Relaxed structures: Cmcm NiB(010) on P-3m1 Ba5Nb4O15(0001)

10 cells of NiB(010) on 3 of Ba5Nb4O15(0001), with [100] along [11-20]; the film is strained by +1.7% and −0.5% in the plane and −0.1% along its normal. The learned potential PET-MAD placed the film on the substrate, for up to three pairs of terminations. DFT then relaxed up to 6 Å on each side of the interface, with the rest of the substrate held and the rest of the film rigid, and the same atoms of each slab alone.

The interface (60 B, 30 Ba, 24 Nb, 60 Ni and 90 O atoms), relaxed in r2SCAN+rVV10:
264
Lattice="5.789 0 0 -2.8945 15.0403 0 0 0 48" pbc="T T F"
Ba 0.001 3.347 7.29
Ba 2.896 8.36 7.29
Ba 0.001 13.374 7.29
O 1.411 0.825 7.546
O 4.366 0.81 7.549
O 2.9 3.378 7.55
O 1.471 5.823 7.549
O 4.305 5.839 7.546
O 0.005 8.391 7.55
O -1.423 10.836 7.549
O 1.411 10.852 7.546
O 2.9 13.405 7.55
Nb 0 0.001 8.364
Nb 2.894 5.015 8.364
Nb -0.001 10.028 8.364
Ba 2.894 1.672 9.605
Ba -0.001 6.685 9.605
Ba 2.894 11.698 9.605
O -0.002 1.716 9.859
O 1.41 4.155 9.86
O 4.381 4.158 9.857
O 2.893 6.729 9.859
O -1.484 9.168 9.86
O 1.487 9.171 9.857
O -0.002 11.743 9.859
O -1.408 14.184 9.857
O 1.411 14.182 9.86
Nb 0 3.344 10.904
Nb 2.895 8.357 10.904
Nb 0 13.371 10.904
Ba 0 0 12.136
O 2.894 0 12.136
O 1.447 2.507 12.136
O 4.342 2.507 12.136
O 0 5.013 12.136
Ba 2.894 5.013 12.136
O -1.447 7.52 12.136
O 1.447 7.52 12.136
Ba 0 10.027 12.136
O 2.895 10.027 12.136
O -1.447 12.534 12.136
O 1.447 12.534 12.136
Nb 2.894 1.671 13.374
Nb 0 6.685 13.374
Nb 2.894 11.698 13.374
O 1.469 0.848 14.397
O 4.32 0.848 14.397
O 2.894 3.317 14.397
O 1.426 5.861 14.397
O 4.363 5.861 14.397
O 0 8.331 14.397
O -1.469 10.875 14.397
O 1.469 10.875 14.397
O 2.894 13.344 14.397
Ba 0 3.342 14.592
Ba 2.894 8.356 14.592
Ba 0 13.369 14.592
Nb 0 0 15.869
Nb 2.894 5.013 15.869
Nb 0 10.027 15.869
O 0 1.647 16.696
O 1.469 4.19 16.696
O 4.321 4.19 16.696
O 2.894 6.66 16.696
O -1.426 9.204 16.696
O 1.426 9.204 16.696
O 0 11.673 16.696
O -1.469 14.217 16.696
O 1.469 14.217 16.696
Ba 2.894 1.671 17.174
Ba 0 6.685 17.174
Ba 2.894 11.698 17.174
Ba 0 3.342 18.85
Ba 2.894 8.356 18.85
Ba 0 13.369 18.85
O 1.426 0.823 19.328
O 4.363 0.823 19.328
O 2.894 3.367 19.328
O 1.468 5.837 19.328
O 4.321 5.837 19.328
O 0 8.38 19.328
O -1.426 10.85 19.328
O 1.426 10.85 19.328
O 2.894 13.394 19.328
Nb 0 0 20.155
Nb 2.894 5.013 20.155
Nb 0 10.027 20.155
Ba 2.894 1.671 21.432
Ba 0 6.685 21.432
Ba 2.894 11.698 21.432
O 0 1.696 21.626
O 1.426 4.165 21.626
O 4.363 4.165 21.626
O 2.894 6.709 21.626
O -1.469 9.179 21.626
O 1.469 9.179 21.626
O 0 11.723 21.626
O -1.426 14.192 21.626
O 1.426 14.192 21.626
Nb 0 3.342 22.65
Nb 2.894 8.356 22.65
Nb 0 13.369 22.65
Ba 0 0 23.888
O 2.894 0 23.888
O 1.447 2.507 23.888
O 4.342 2.507 23.888
O 0 5.013 23.888
Ba 2.894 5.013 23.888
O -1.447 7.52 23.888
O 1.447 7.52 23.888
Ba 0 10.027 23.888
O 2.895 10.027 23.888
O -1.447 12.534 23.888
O 1.447 12.534 23.888
Nb 2.892 1.666 25.104
Nb 0 6.682 25.11
Nb 2.892 11.689 25.116
O 1.494 0.823 26.14
O 4.317 0.867 26.15
O 4.394 5.837 26.147
O 1.426 5.891 26.149
O 2.868 3.303 26.154
O -0.027 8.31 26.205
O 1.503 10.839 26.17
O -1.478 10.888 26.175
O 2.863 13.319 26.178
Ba -0.002 3.342 26.388
Ba 2.892 8.357 26.435
Ba -0.004 13.374 26.414
Nb 2.897 4.992 27.645
Nb 5.781 0.012 27.653
Nb -0.005 10.014 27.697
O 0.105 1.663 28.413
O 3.007 6.644 28.432
O 0.104 11.677 28.438
O 4.259 4.101 28.478
O 1.428 4.278 28.468
O -1.521 14.185 28.491
O 1.428 14.35 28.517
O 1.354 9.151 28.586
O -1.463 9.32 28.577
Ba 2.881 1.664 28.653
Ba 0 6.652 28.657
Ba 2.891 11.712 28.659
Ni -1.599 9.099 31.442
Ni 1.292 9.099 31.441
Ni 1.3 0.036 31.515
Ni 4.178 0.024 31.516
Ni 1.298 3.099 31.526
Ni 4.179 3.11 31.536
Ni 1.289 6.074 31.597
Ni 4.182 6.076 31.575
Ni -1.603 12.107 31.6
Ni 1.287 12.107 31.578
B -0.161 1.57 31.919
B 2.741 1.57 31.914
B -0.156 7.583 31.918
B 2.737 7.583 31.929
B -0.158 10.602 31.931
B 2.739 10.602 31.924
B -0.156 4.586 31.957
B 2.736 4.585 31.96
B -0.159 13.595 31.961
B 2.74 13.594 31.952
B 2.738 0.077 32.945
B 5.633 0.075 32.93
B -0.154 3.065 32.939
B -0.155 9.09 32.9
B 2.74 9.092 32.897
B 2.736 3.063 32.953
B -0.163 6.096 32.985
B 2.742 6.094 32.98
B -0.152 12.09 32.985
B 2.731 12.089 32.989
Ni 1.29 1.569 33.565
Ni 4.186 1.569 33.564
Ni 1.29 4.572 33.582
Ni 4.186 4.577 33.582
Ni 1.29 7.607 33.564
Ni 4.187 7.605 33.562
Ni -1.605 10.576 33.566
Ni 1.291 10.579 33.563
Ni -1.605 13.611 33.581
Ni 1.293 13.607 33.579
Ni 2.739 0.069 35.047
Ni 5.633 0.07 35.045
Ni -0.157 3.072 35.047
Ni 2.738 3.072 35.049
Ni -0.156 9.091 35.039
Ni 2.738 9.091 35.039
Ni -0.157 6.087 35.055
Ni 2.738 6.088 35.052
Ni -0.156 12.095 35.052
Ni 2.738 12.095 35.055
B 1.29 1.57 35.622
B 4.185 1.57 35.621
B 1.29 4.578 35.628
B 4.185 4.578 35.628
B 1.29 7.592 35.622
B 4.185 7.592 35.622
B -1.604 10.591 35.622
B 1.29 10.591 35.622
B -1.605 13.604 35.628
B 1.29 13.604 35.627
B 1.291 0.067 36.618
B 4.186 0.067 36.618
B 1.291 3.075 36.618
B 4.186 3.075 36.618
B 1.291 6.083 36.618
B 4.186 6.083 36.618
B -1.603 9.091 36.618
B 1.291 9.091 36.618
B -1.603 12.099 36.618
B 1.291 12.099 36.618
Ni -0.158 1.571 37.179
Ni 2.736 1.571 37.179
Ni -0.158 4.579 37.179
Ni 2.736 4.579 37.179
Ni -0.158 7.587 37.179
Ni 2.736 7.587 37.179
Ni -0.158 10.595 37.179
Ni 2.736 10.595 37.179
Ni -0.158 13.603 37.179
Ni 2.736 13.603 37.179
Ni 1.29 0.067 38.664
Ni 4.184 0.067 38.664
Ni 1.29 3.075 38.664
Ni 4.184 3.075 38.664
Ni 1.29 6.083 38.664
Ni 4.184 6.083 38.664
Ni -1.605 9.091 38.664
Ni 1.29 9.091 38.664
Ni -1.605 12.099 38.664
Ni 1.29 12.099 38.664
B -0.155 1.572 39.273
B 2.74 1.572 39.273
B -0.155 4.58 39.273
B 2.74 4.58 39.273
B -0.155 7.588 39.273
B 2.74 7.588 39.273
B -0.155 10.596 39.273
B 2.74 10.596 39.273
B -0.155 13.604 39.273
B 2.74 13.604 39.273
B 2.739 0.068 40.29
B 5.634 0.068 40.29
B -0.156 3.076 40.29
B 2.739 3.076 40.29
B -0.156 6.084 40.29
B 2.739 6.084 40.29
B -0.155 9.092 40.29
B 2.739 9.092 40.29
B -0.156 12.1 40.29
B 2.739 12.1 40.29
Ni 1.294 1.572 40.7
Ni 4.188 1.572 40.7
Ni 1.294 4.58 40.7
Ni 4.188 4.58 40.7
Ni 1.294 7.588 40.7
Ni 4.188 7.588 40.7
Ni -1.601 10.596 40.7
Ni 1.294 10.596 40.7
Ni -1.601 13.604 40.7
Ni 1.294 13.604 40.7

The strained slab of Cmcm NiB(010) alone (60 B and 60 Ni atoms), relaxed in r2SCAN+rVV10:
120
Lattice="5.789 0 0 -2.8945 15.0403 0 0 0 22.4" pbc="T T F"
Ni 1.293 0.065 6.623
Ni 4.188 0.065 6.623
Ni 1.293 3.073 6.623
Ni 4.188 3.073 6.623
Ni 1.293 6.081 6.623
Ni 4.188 6.081 6.623
Ni -1.602 9.089 6.623
Ni 1.293 9.089 6.623
Ni -1.601 12.097 6.623
Ni 1.293 12.097 6.623
B -0.154 1.569 7.01
B 2.741 1.569 7.01
B -0.154 4.577 7.01
B 2.741 4.577 7.01
B -0.154 7.585 7.01
B 2.741 7.585 7.01
B -0.154 10.593 7.01
B 2.741 10.593 7.01
B -0.154 13.601 7.01
B 2.741 13.601 7.01
B 2.74 0.065 8.031
B 5.635 0.065 8.031
B -0.154 3.073 8.031
B 2.74 3.073 8.031
B -0.154 6.081 8.031
B 2.74 6.081 8.031
B -0.154 9.089 8.031
B 2.74 9.089 8.031
B -0.154 12.097 8.031
B 2.74 12.097 8.031
Ni 1.294 1.569 8.652
Ni 4.188 1.569 8.652
Ni 1.294 4.577 8.652
Ni 4.188 4.577 8.652
Ni 1.294 7.585 8.652
Ni 4.188 7.585 8.652
Ni -1.601 10.593 8.652
Ni 1.294 10.593 8.652
Ni -1.601 13.601 8.652
Ni 1.294 13.601 8.652
Ni 2.741 0.065 10.126
Ni 5.636 0.065 10.126
Ni -0.154 3.072 10.126
Ni 2.741 3.072 10.126
Ni -0.153 6.081 10.126
Ni 2.741 6.081 10.126
Ni -0.153 9.089 10.126
Ni 2.741 9.089 10.126
Ni -0.154 12.097 10.126
Ni 2.741 12.097 10.126
B 1.293 1.568 10.703
B 4.188 1.568 10.703
B 1.293 4.577 10.703
B 4.188 4.577 10.703
B 1.293 7.585 10.703
B 4.188 7.585 10.703
B -1.602 10.593 10.703
B 1.293 10.593 10.703
B -1.601 13.601 10.703
B 1.293 13.601 10.703
B 1.294 0.064 11.695
B 4.189 0.064 11.695
B 1.294 3.072 11.695
B 4.189 3.072 11.695
B 1.294 6.08 11.695
B 4.189 6.08 11.695
B -1.601 9.088 11.695
B 1.294 9.088 11.695
B -1.601 12.097 11.695
B 1.294 12.097 11.695
Ni -0.156 1.568 12.257
Ni 2.739 1.568 12.257
Ni -0.156 4.576 12.257
Ni 2.739 4.576 12.257
Ni -0.156 7.584 12.257
Ni 2.739 7.584 12.257
Ni -0.156 10.592 12.257
Ni 2.739 10.592 12.257
Ni -0.156 13.6 12.257
Ni 2.739 13.6 12.257
Ni 1.293 0.064 13.742
Ni 4.187 0.064 13.742
Ni 1.293 3.072 13.742
Ni 4.187 3.072 13.742
Ni 1.293 6.08 13.742
Ni 4.187 6.08 13.742
Ni -1.602 9.088 13.742
Ni 1.293 9.088 13.742
Ni -1.602 12.097 13.742
Ni 1.293 12.097 13.742
B -0.152 1.569 14.351
B 2.743 1.569 14.351
B -0.152 4.577 14.351
B 2.743 4.577 14.351
B -0.152 7.585 14.351
B 2.743 7.585 14.351
B -0.152 10.594 14.351
B 2.743 10.594 14.351
B -0.152 13.602 14.351
B 2.743 13.602 14.351
B 2.742 0.065 15.367
B 5.636 0.065 15.367
B -0.153 3.073 15.367
B 2.742 3.073 15.367
B -0.153 6.082 15.367
B 2.742 6.082 15.367
B -0.153 9.09 15.367
B 2.742 9.09 15.367
B -0.153 12.098 15.367
B 2.742 12.098 15.367
Ni 1.296 1.57 15.778
Ni 4.191 1.57 15.778
Ni 1.296 4.578 15.778
Ni 4.191 4.578 15.778
Ni 1.296 7.586 15.778
Ni 4.191 7.586 15.778
Ni -1.598 10.594 15.778
Ni 1.296 10.594 15.778
Ni -1.598 13.602 15.778
Ni 1.296 13.602 15.778
